Relaxed structures: P63mc BeO(11-20) on P-6m2 GaSe(0001)

3 cells of BeO(11-20) on 5 of GaSe(0001), with [1-101] along [1-100]; the film is strained by +4.0% and −3.5% in the plane and +0.4% along its normal. The learned potential PET-MAD placed the film on the substrate, for up to three pairs of terminations. DFT then relaxed up to 6 Å on each side of the interface, with the rest of the substrate held and the rest of the film rigid, and the same atoms of each slab alone.

The interface (72 Be, 40 Ga, 72 O and 40 Se atoms), relaxed in r2SCAN+rVV10:
224
Lattice="0 6.5122 0 -9.3995 -3.2561 0 0 0 60.48" pbc="T T F"
Se -7.521 -2.167 7.007
Se -5.641 1.089 7.007
Se -1.881 1.089 7.007
Se -3.761 4.345 7.007
Se -0.001 4.345 7.007
Ga -7.522 0.003 8.169
Ga -3.762 0.003 8.169
Ga -0.002 0.003 8.169
Ga -5.642 3.259 8.169
Ga -1.882 3.259 8.169
Ga -9.399 -3.256 10.61
Ga -7.519 0 10.61
Ga -3.759 0 10.61
Ga -5.639 3.256 10.61
Ga -1.879 3.256 10.61
Se -7.52 -2.171 11.771
Se -5.64 1.085 11.771
Se -1.88 1.085 11.771
Se -3.76 4.341 11.771
Se 0 4.341 11.771
Se -7.52 0 15.037
Se -3.76 0 15.037
Se 0 0 15.037
Se -5.64 3.256 15.037
Se -1.88 3.256 15.037
Ga -5.64 -1.085 16.195
Ga -7.52 2.171 16.195
Ga -3.76 2.171 16.195
Ga 0 2.171 16.195
Ga -1.88 5.427 16.195
Ga -5.64 -1.085 18.626
Ga -7.52 2.171 18.626
Ga -3.76 2.171 18.626
Ga 0 2.171 18.626
Ga -1.88 5.427 18.626
Se -7.52 0 19.783
Se -3.76 0 19.783
Se 0 0 19.783
Se -5.64 3.256 19.783
Se -1.88 3.256 19.783
Se -7.52 -2.171 23.05
Se -5.64 1.085 23.05
Se -1.88 1.085 23.05
Se -3.76 4.341 23.05
Se 0 4.341 23.05
Ga -7.52 0 24.208
Ga -3.76 0 24.208
Ga 0 0 24.208
Ga -5.64 3.256 24.208
Ga -1.88 3.256 24.208
Ga -7.52 0 26.64
Ga -3.76 0 26.64
Ga 0 0 26.64
Ga -5.64 3.256 26.64
Ga -1.88 3.256 26.64
Se -7.52 -2.171 27.799
Se -5.64 1.085 27.799
Se -1.88 1.085 27.799
Se -3.76 4.341 27.799
Se 0 4.341 27.799
Se -7.52 0 31.065
Se -3.76 0 31.065
Se 0 0 31.065
Se -5.64 3.256 31.065
Se -1.88 3.256 31.065
Ga -5.635 -1.087 32.22
Ga -7.52 2.175 32.209
Ga -3.76 2.169 32.231
Ga -0.006 2.17 32.218
Ga -1.879 5.426 32.231
Ga -7.525 2.177 34.627
Ga -0.013 2.166 34.648
Ga -5.625 -1.099 34.653
Ga -3.758 2.16 34.673
Ga -1.881 5.425 34.673
Se -7.521 0.006 35.749
Se -3.756 -0.005 35.835
Se -5.658 3.243 35.804
Se -9.382 3.261 35.806
Se -1.884 3.258 35.829
O -7.299 -1.287 38.718
O -7.838 1.392 38.716
O -1.566 1.381 38.711
O -4.166 1.976 38.704
O -4.694 4.648 38.716
O -1.045 5.225 38.712
Be -5.841 -0.863 38.894
Be -8.244 -0.085 38.888
Be -1.989 -0.089 38.885
Be -8.984 2.403 38.868
Be -2.706 2.4 38.869
Be -5.121 3.172 38.862
O -8.849 -2.981 40.008
Be -7.411 -2.286 39.982
O -9.356 -0.241 40.014
O -3.093 -0.239 40.019
O -5.714 0.279 40.011
Be -4.276 0.979 39.976
Be -6.869 1.531 39.985
Be -0.601 1.524 39.983
O -6.222 3.017 40.011
O -2.58 3.529 40.009
Be -1.145 4.229 39.979
Be -3.732 4.781 39.986
O -7.284 -1.351 41.379
Be -5.826 -0.657 41.395
Be -8.441 -0.112 41.393
Be -2.175 -0.111 41.393
O -7.779 1.385 41.378
O -1.512 1.384 41.378
O -4.151 1.907 41.376
Be -8.961 2.598 41.391
Be -2.693 2.598 41.391
Be -5.307 3.145 41.389
O -4.646 4.641 41.379
O -1.019 5.161 41.378
O -8.849 -2.976 42.725
Be -7.394 -2.281 42.724
O -9.353 -0.243 42.727
O -3.087 -0.242 42.727
O -5.716 0.281 42.726
Be -4.261 0.976 42.723
Be -6.875 1.515 42.725
Be -0.609 1.515 42.724
O -6.219 3.014 42.725
O -2.583 3.536 42.725
Be -1.129 4.232 42.724
Be -3.742 4.771 42.725
O -7.285 -1.348 44.074
Be -5.826 -0.655 44.074
Be -8.439 -0.114 44.074
Be -2.172 -0.114 44.074
O -7.785 1.386 44.074
O -1.519 1.386 44.074
O -4.152 1.908 44.074
Be -8.959 2.601 44.074
Be -2.693 2.601 44.074
Be -5.306 3.142 44.074
O -4.652 4.642 44.074
O -1.018 5.164 44.074
O -8.851 -2.977 45.424
Be -7.392 -2.283 45.425
O -9.352 -0.242 45.424
O -3.086 -0.242 45.424
O -5.718 0.28 45.424
Be -4.259 0.973 45.425
Be -6.872 1.514 45.424
Be -0.606 1.514 45.424
O -6.219 3.014 45.424
O -2.585 3.536 45.424
Be -1.126 4.229 45.425
Be -3.739 4.77 45.424
O -7.285 -1.348 46.775
Be -5.826 -0.655 46.775
Be -8.439 -0.114 46.774
Be -2.172 -0.114 46.774
O -7.785 1.386 46.774
O -1.519 1.386 46.774
O -4.152 1.908 46.775
Be -8.959 2.601 46.775
Be -2.693 2.601 46.775
Be -5.306 3.142 46.774
O -4.652 4.642 46.774
O -1.018 5.164 46.775
O -8.851 -2.977 48.125
Be -7.392 -2.283 48.125
O -9.352 -0.242 48.125
O -3.086 -0.242 48.125
O -5.718 0.28 48.125
Be -4.259 0.973 48.125
Be -6.872 1.514 48.125
Be -0.606 1.514 48.125
O -6.219 3.014 48.125
O -2.585 3.536 48.125
Be -1.126 4.229 48.125
Be -3.739 4.77 48.125
O -7.285 -1.348 49.475
Be -5.826 -0.655 49.476
Be -8.439 -0.114 49.475
Be -2.172 -0.114 49.475
O -7.785 1.386 49.475
O -1.519 1.386 49.475
O -4.152 1.908 49.475
Be -8.959 2.601 49.476
Be -2.693 2.601 49.476
Be -5.306 3.142 49.475
O -4.652 4.642 49.475
O -1.018 5.164 49.475
O -8.853 -2.979 50.819
Be -7.394 -2.288 50.802
O -9.346 -0.24 50.818
O -3.08 -0.24 50.818
O -5.72 0.277 50.819
Be -4.261 0.968 50.802
Be -6.871 1.517 50.803
Be -0.605 1.517 50.803
O -6.213 3.016 50.818
O -2.587 3.533 50.819
Be -1.128 4.224 50.802
Be -3.738 4.773 50.803
O -7.281 -1.352 52.181
Be -5.843 -0.657 52.212
Be -8.432 -0.102 52.206
Be -2.165 -0.102 52.206
O -7.791 1.389 52.176
O -1.525 1.389 52.176
O -4.148 1.904 52.181
Be -8.976 2.599 52.212
Be -2.709 2.599 52.212
Be -5.298 3.154 52.206
O -4.658 4.645 52.176
O -1.015 5.16 52.181
Be -7.413 -2.493 53.303
Be -4.28 0.763 53.303
Be -6.677 1.545 53.301
Be -0.41 1.545 53.301
Be -1.147 4.02 53.303
Be -3.543 4.801 53.301
O -8.871 -2.912 53.482
O -3.134 -0.239 53.478
O -5.738 0.345 53.482
O -6.267 3.017 53.478
O -0.001 3.017 53.478
O -2.605 3.601 53.482

The strained slab of P63mc BeO(11-20) alone (72 Be and 72 O atoms), relaxed in r2SCAN+rVV10:
144
Lattice="0 6.5122 0 -9.3995 -3.2561 0 0 0 28" pbc="T T F"
O -7.305 -1.284 6.609
O -7.835 1.385 6.612
O -1.569 1.385 6.612
O -4.172 1.972 6.608
O -4.702 4.641 6.612
O -1.038 5.228 6.608
Be -5.847 -0.867 6.782
Be -8.246 -0.087 6.784
Be -1.98 -0.087 6.784
Be -8.98 2.389 6.782
Be -2.714 2.389 6.782
Be -5.113 3.169 6.785
O -8.849 -2.983 7.91
Be -7.413 -2.283 7.875
O -9.358 -0.241 7.915
O -3.092 -0.241 7.915
O -5.716 0.273 7.91
Be -4.28 0.973 7.874
Be -6.869 1.525 7.88
Be -0.603 1.525 7.88
O -6.225 3.015 7.915
O -2.583 3.529 7.91
Be -1.147 4.229 7.874
Be -3.736 4.781 7.88
O -7.287 -1.352 9.277
Be -5.829 -0.659 9.291
Be -8.444 -0.113 9.291
Be -2.177 -0.113 9.291
O -7.781 1.383 9.278
O -1.515 1.383 9.278
O -4.154 1.904 9.277
Be -8.962 2.597 9.291
Be -2.696 2.597 9.291
Be -5.31 3.143 9.291
O -4.648 4.639 9.278
O -1.021 5.16 9.277
O -8.851 -2.978 10.625
Be -7.397 -2.283 10.621
O -9.355 -0.244 10.626
O -3.088 -0.244 10.626
O -5.718 0.278 10.625
Be -4.264 0.973 10.621
Be -6.876 1.513 10.622
Be -0.61 1.513 10.622
O -6.221 3.012 10.626
O -2.585 3.535 10.625
Be -1.13 4.229 10.621
Be -3.743 4.77 10.622
O -7.286 -1.35 11.971
Be -5.827 -0.656 11.972
Be -8.44 -0.115 11.971
Be -2.174 -0.115 11.971
O -7.787 1.384 11.971
O -1.521 1.384 11.971
O -4.153 1.906 11.971
Be -8.96 2.6 11.972
Be -2.694 2.6 11.972
Be -5.307 3.141 11.971
O -4.654 4.64 11.971
O -1.02 5.162 11.971
O -8.853 -2.978 13.322
Be -7.394 -2.284 13.322
O -9.354 -0.244 13.322
O -3.087 -0.244 13.322
O -5.72 0.278 13.322
Be -4.261 0.972 13.322
Be -6.874 1.513 13.322
Be -0.607 1.513 13.322
O -6.22 3.012 13.322
O -2.587 3.534 13.322
Be -1.128 4.228 13.322
Be -3.741 4.769 13.322
O -7.286 -1.35 14.672
Be -5.827 -0.656 14.672
Be -8.44 -0.115 14.672
Be -2.174 -0.115 14.672
O -7.787 1.384 14.672
O -1.521 1.384 14.672
O -4.153 1.906 14.672
Be -8.96 2.6 14.672
Be -2.694 2.6 14.672
Be -5.307 3.141 14.672
O -4.654 4.64 14.672
O -1.02 5.162 14.672
O -8.853 -2.978 16.022
Be -7.394 -2.284 16.023
O -9.354 -0.244 16.022
O -3.087 -0.244 16.022
O -5.72 0.278 16.022
Be -4.261 0.972 16.023
Be -6.874 1.513 16.022
Be -0.607 1.513 16.022
O -6.22 3.012 16.022
O -2.587 3.534 16.022
Be -1.128 4.228 16.023
Be -3.741 4.769 16.022
O -7.286 -1.35 17.373
Be -5.827 -0.656 17.373
Be -8.44 -0.115 17.372
Be -2.174 -0.115 17.372
O -7.787 1.384 17.372
O -1.521 1.384 17.372
O -4.153 1.906 17.373
Be -8.96 2.6 17.373
Be -2.694 2.6 17.373
Be -5.307 3.141 17.372
O -4.654 4.64 17.372
O -1.02 5.162 17.373
O -8.855 -2.981 18.716
Be -7.396 -2.29 18.699
O -9.347 -0.242 18.715
O -3.081 -0.242 18.715
O -5.721 0.276 18.716
Be -4.262 0.966 18.699
Be -6.872 1.516 18.7
Be -0.606 1.516 18.7
O -6.214 3.014 18.715
O -2.588 3.532 18.716
Be -1.129 4.222 18.699
Be -3.739 4.772 18.7
O -7.283 -1.354 20.078
Be -5.844 -0.658 20.11
Be -8.433 -0.103 20.104
Be -2.167 -0.103 20.104
O -7.792 1.387 20.073
O -1.526 1.387 20.073
O -4.15 1.903 20.078
Be -8.977 2.598 20.11
Be -2.711 2.598 20.11
Be -5.3 3.153 20.104
O -4.659 4.643 20.073
O -1.016 5.159 20.078
Be -7.415 -2.494 21.2
Be -4.282 0.762 21.2
Be -6.678 1.543 21.198
Be -0.412 1.543 21.198
Be -1.149 4.018 21.2
Be -3.545 4.799 21.198
O -8.873 -2.913 21.38
O -3.135 -0.241 21.376
O -5.739 0.343 21.38
O -6.268 3.015 21.376
O -0.002 3.015 21.376
O -2.606 3.599 21.38

The interface (72 Be, 40 Ga, 72 O and 40 Se atoms), relaxed in r2SCAN+rVV10:
224
Lattice="0 6.5122 0 -9.3995 -3.2561 0 0 0 60.48" pbc="T T F"
Se -7.521 0.003 7.009
Se -3.761 0.003 7.009
Se -0.001 0.003 7.009
Se -5.641 3.259 7.009
Se -1.881 3.259 7.009
Ga -5.642 -1.083 8.171
Ga -7.522 2.173 8.171
Ga -3.762 2.173 8.171
Ga -0.002 2.173 8.171
Ga -1.882 5.429 8.171
Ga -9.398 -1.086 10.611
Ga -5.639 -1.086 10.611
Ga -7.519 2.171 10.611
Ga -3.759 2.171 10.611
Ga -1.879 5.427 10.611
Se -7.52 0 11.772
Se -3.76 0 11.772
Se 0 0 11.772
Se -5.64 3.256 11.772
Se -1.88 3.256 11.772
Se -7.52 -2.171 15.039
Se -5.64 1.085 15.039
Se -1.88 1.085 15.039
Se -3.76 4.341 15.039
Se 0 4.341 15.039
Ga -7.52 0 16.197
Ga -3.76 0 16.197
Ga 0 0 16.197
Ga -5.64 3.256 16.197
Ga -1.88 3.256 16.197
Ga -7.52 0 18.629
Ga -3.76 0 18.629
Ga 0 0 18.629
Ga -5.64 3.256 18.629
Ga -1.88 3.256 18.629
Se -7.52 -2.171 19.787
Se -5.64 1.085 19.787
Se -1.88 1.085 19.787
Se -3.76 4.341 19.787
Se 0 4.341 19.787
Se -7.52 0 23.054
Se -3.76 0 23.054
Se 0 0 23.054
Se -5.64 3.256 23.054
Se -1.88 3.256 23.054
Ga -5.64 -1.085 24.212
Ga -7.52 2.171 24.212
Ga -3.76 2.171 24.212
Ga 0 2.171 24.212
Ga -1.88 5.427 24.212
Ga -5.64 -1.085 26.643
Ga -7.52 2.171 26.643
Ga -3.76 2.171 26.643
Ga 0 2.171 26.643
Ga -1.88 5.427 26.643
Se -7.52 0 27.8
Se -3.76 0 27.8
Se 0 0 27.8
Se -5.64 3.256 27.8
Se -1.88 3.256 27.8
Se -7.52 -2.171 31.067
Se -5.64 1.085 31.067
Se -1.88 1.085 31.067
Se -3.76 4.341 31.067
Se 0 4.341 31.067
Ga -9.398 -3.253 32.212
Ga -7.515 -0.004 32.224
Ga -3.759 -0.002 32.232
Ga -5.64 3.254 32.234
Ga -1.887 3.256 32.217
Ga -1.895 3.244 34.643
Ga -0.001 6.508 34.631
Ga -7.505 -0.025 34.659
Ga -3.76 -0.013 34.674
Ga -5.639 3.239 34.676
Se -7.533 -2.195 35.816
Se -5.636 1.072 35.834
Se -1.859 1.083 35.798
Se -3.762 4.332 35.832
Se -0.008 4.334 35.752
O -6.356 -0.835 38.714
O -8.959 -0.254 38.714
O -2.706 -0.257 38.713
O -3.232 2.413 38.709
O -5.832 3.007 38.702
O -0.099 5.681 38.718
Be -6.786 -2.31 38.862
Be -7.501 0.168 38.892
Be -1.246 0.176 38.873
Be -3.65 0.942 38.887
Be -4.371 3.434 38.863
Be -0.506 4.203 38.881
O -7.885 -2.463 40.011
Be -9.073 -1.254 39.979
Be -5.394 -0.701 39.984
O -4.755 0.791 40.017
O -7.376 1.309 40.01
O -1.113 1.307 40.007
Be -5.939 2.009 39.974
Be -8.53 2.562 39.985
Be -2.264 2.556 39.981
O -1.619 4.045 40.011
O -4.243 4.559 40.008
Be -2.808 5.258 39.979
Be -6.969 -2.337 41.388
O -6.308 -0.841 41.377
O -8.946 -0.32 41.377
O -2.681 -0.321 41.377
Be -7.488 0.373 41.393
Be -1.224 0.372 41.391
Be -3.838 0.919 41.392
O -3.175 2.414 41.376
O -5.814 2.937 41.375
Be -4.356 3.628 41.389
Be -0.704 4.174 41.391
O -0.042 5.671 41.378
O -7.882 -2.469 42.724
Be -9.057 -1.251 42.722
Be -5.404 -0.712 42.724
O -4.749 0.788 42.726
O -7.378 1.311 42.725
O -1.112 1.31 42.724
Be -5.924 2.006 42.722
Be -8.537 2.545 42.724
Be -2.271 2.545 42.723
O -1.616 4.043 42.725
O -4.245 4.566 42.724
Be -2.791 5.261 42.722
Be -6.968 -2.34 44.072
O -6.314 -0.84 44.072
O -8.947 -0.318 44.072
O -2.681 -0.318 44.072
Be -7.488 0.375 44.073
Be -1.222 0.375 44.073
Be -3.835 0.916 44.072
O -3.181 2.416 44.072
O -5.814 2.938 44.072
Be -4.355 3.631 44.073
Be -0.702 4.172 44.072
O -0.048 5.672 44.072
O -7.881 -2.469 45.422
Be -9.055 -1.253 45.423
Be -5.401 -0.712 45.423
O -4.748 0.788 45.422
O -7.381 1.31 45.423
O -1.114 1.31 45.423
Be -5.921 2.003 45.423
Be -8.534 2.544 45.423
Be -2.268 2.544 45.423
O -1.615 4.044 45.422
O -4.247 4.566 45.423
Be -2.788 5.26 45.423
Be -6.968 -2.34 46.773
O -6.314 -0.84 46.773
O -8.947 -0.318 46.773
O -2.681 -0.318 46.773
Be -7.488 0.375 46.773
Be -1.222 0.375 46.773
Be -3.835 0.916 46.773
O -3.181 2.416 46.773
O -5.814 2.938 46.773
Be -4.355 3.631 46.773
Be -0.702 4.172 46.773
O -0.048 5.672 46.773
O -7.881 -2.469 48.123
Be -9.055 -1.253 48.124
Be -5.401 -0.712 48.123
O -4.748 0.788 48.123
O -7.381 1.31 48.123
O -1.114 1.31 48.123
Be -5.921 2.003 48.124
Be -8.534 2.544 48.123
Be -2.268 2.544 48.123
O -1.615 4.044 48.123
O -4.247 4.566 48.123
Be -2.788 5.26 48.124
Be -6.968 -2.34 49.474
O -6.314 -0.84 49.473
O -8.947 -0.318 49.474
O -2.681 -0.318 49.474
Be -7.488 0.375 49.474
Be -1.222 0.375 49.474
Be -3.835 0.916 49.474
O -3.181 2.416 49.473
O -5.814 2.938 49.474
Be -4.355 3.631 49.474
Be -0.702 4.172 49.474
O -0.048 5.672 49.473
O -7.875 -2.466 50.816
Be -9.056 -1.258 50.8
Be -5.4 -0.709 50.801
O -4.742 0.79 50.816
O -7.382 1.307 50.817
O -1.116 1.307 50.817
Be -5.923 1.998 50.8
Be -8.533 2.547 50.801
Be -2.267 2.547 50.801
O -1.609 4.046 50.816
O -4.249 4.563 50.817
Be -2.79 5.254 50.8
Be -6.961 -2.328 52.205
O -6.32 -0.837 52.175
O -8.944 -0.322 52.179
O -2.677 -0.322 52.179
Be -7.505 0.373 52.211
Be -1.238 0.373 52.211
Be -3.828 0.928 52.205
O -3.187 2.419 52.175
O -5.81 2.934 52.179
Be -4.372 3.629 52.211
Be -0.694 4.184 52.205
O -0.054 5.675 52.175
Be -9.075 -1.463 53.301
Be -5.205 -0.682 53.299
Be -5.942 1.793 53.301
Be -8.339 2.575 53.299
Be -2.072 2.575 53.299
Be -2.809 5.05 53.301
O -7.929 -2.466 53.477
O -4.796 0.791 53.477
O -7.4 1.375 53.481
O -1.134 1.375 53.481
O -1.663 4.047 53.477
O -4.267 4.631 53.481
